Relaxed structures from a DFT study of CH3NCCH2 adsorbed on Al/Sc-terminated Al3Sc(111)

They can include metastable forms and reference structures, such as a clean host or a free molecule. Learned potentials proposed many of the starting structures, and made any amorphous part.

A slab (Al48C3H5NSc16), relaxed in rev-vdW-DF2 with the first 32 atoms held:
73
Lattice="11.5808 0 0 -5.7904 10.0292 0 0 0 25" pbc="T T F"
Sc 0 0 6
Al 2.895 0 6
Sc 5.79 0 6
Al 8.686 0 6
Al -1.448 2.507 6
Al 1.448 2.507 6
Al 4.343 2.507 6
Al 7.238 2.507 6
Sc -2.895 5.015 6
Al 0 5.015 6
Sc 2.895 5.015 6
Al 5.79 5.015 6
Al -4.343 7.522 6
Al -1.448 7.522 6
Al 1.448 7.522 6
Al 4.343 7.522 6
Al 1.448 0.836 8.364
Al 4.343 0.836 8.364
Al 7.238 0.836 8.364
Al 10.133 0.836 8.364
Sc 0 3.343 8.364
Al 2.895 3.343 8.364
Sc 5.79 3.343 8.364
Al 8.686 3.343 8.364
Al -1.448 5.85 8.364
Al 1.448 5.85 8.364
Al 4.343 5.85 8.364
Al 7.238 5.85 8.364
Sc -2.895 8.358 8.364
Al 0 8.358 8.364
Sc 2.895 8.358 8.364
Al 5.79 8.358 8.364
Sc 8.693 1.678 10.721
Al 4.353 4.184 10.72
Al -2.918 6.686 10.729
Al 2.9 6.707 10.73
Sc 5.788 6.685 10.728
Al -4.359 9.176 10.732
Al 0.001 1.701 10.759
Sc 2.895 1.666 10.753
Al 5.796 1.666 10.761
Al 7.186 4.141 10.77
Al -1.421 4.167 10.76
Al 1.412 4.159 10.771
Sc -0.008 6.69 10.753
Al 1.444 9.207 10.76
Al 4.282 9.169 10.772
Al -1.514 9.155 10.86
Sc 11.546 0.001 13.034
Sc 2.907 5.025 13.032
Sc 8.673 4.987 13.026
Al 4.417 2.643 13.07
Al 1.604 7.534 13.071
Al 2.757 0.017 13.229
Sc 5.774 0.006 13.178
Al -4.322 7.536 13.19
Al -1.43 2.524 13.271
Al 1.419 2.514 13.252
Al 7.26 2.528 13.261
Al -0.017 4.984 13.255
Al 5.795 5.009 13.265
Al -1.504 7.389 13.298
Al 4.359 7.523 13.275
Al 2.901 10.017 13.261
N -1.036 8.575 14.743
C -1.682 9.806 14.746
C 4.541 0.841 15.514
H 3.967 1.771 15.511
H 0.153 7.178 15.776
C -0.207 8.209 15.902
H 0.675 8.864 16.016
H 5.285 0.757 16.313
H -0.807 8.271 16.826

A slab (Al48C3H5NSc16), relaxed in rev-vdW-DF2 with the first 32 atoms held:
73
Lattice="11.5808 0 0 -5.7904 10.0292 0 0 0 25" pbc="T T F"
Sc 0 0 6
Al 2.895 0 6
Sc 5.79 0 6
Al 8.686 0 6
Al -1.448 2.507 6
Al 1.448 2.507 6
Al 4.343 2.507 6
Al 7.238 2.507 6
Sc -2.895 5.015 6
Al 0 5.015 6
Sc 2.895 5.015 6
Al 5.79 5.015 6
Al -4.343 7.522 6
Al -1.448 7.522 6
Al 1.448 7.522 6
Al 4.343 7.522 6
Al 1.448 0.836 8.364
Al 4.343 0.836 8.364
Al 7.238 0.836 8.364
Al 10.133 0.836 8.364
Sc 0 3.343 8.364
Al 2.895 3.343 8.364
Sc 5.79 3.343 8.364
Al 8.686 3.343 8.364
Al -1.448 5.85 8.364
Al 1.448 5.85 8.364
Al 4.343 5.85 8.364
Al 7.238 5.85 8.364
Sc -2.895 8.358 8.364
Al 0 8.358 8.364
Sc 2.895 8.358 8.364
Al 5.79 8.358 8.364
Al -0.004 1.681 10.73
Sc 2.905 1.67 10.718
Al -1.455 4.167 10.73
Sc 5.81 6.684 10.695
Al 1.456 9.205 10.722
Al 4.322 9.174 10.744
Al 5.785 1.72 10.753
Sc 8.687 1.667 10.753
Al 1.407 4.166 10.813
Al 4.346 4.184 10.777
Al 7.192 4.157 10.762
Al -2.89 6.714 10.758
Sc 0.011 6.69 10.785
Al 2.895 6.71 10.813
Al -4.298 9.172 10.754
Al -1.471 9.177 10.758
Sc 5.781 0.029 13.025
Sc 8.645 5.009 13.033
Sc 5.793 10.018 13.022
Al 1.417 2.398 13.102
Al 4.431 7.559 13.12
Al -1.421 2.526 13.233
Al 4.402 2.515 13.219
Al -0.128 4.968 13.225
Sc 2.864 5.011 13.193
Al 5.787 4.987 13.245
Al -1.5 7.54 13.217
Al 2.883 9.987 13.233
Al 7.226 2.515 13.276
Al -4.317 7.539 13.254
Al 1.435 7.64 13.265
Al -2.899 10.002 13.265
C 1.194 5.243 14.761
N 1.783 6.494 14.776
H 1.114 3.245 15.535
C 1.671 4.185 15.52
H 2.887 7.934 15.844
C 2.575 6.886 15.953
H 3.485 6.272 16.075
H 2.417 4.293 16.314
H 1.96 6.781 16.863
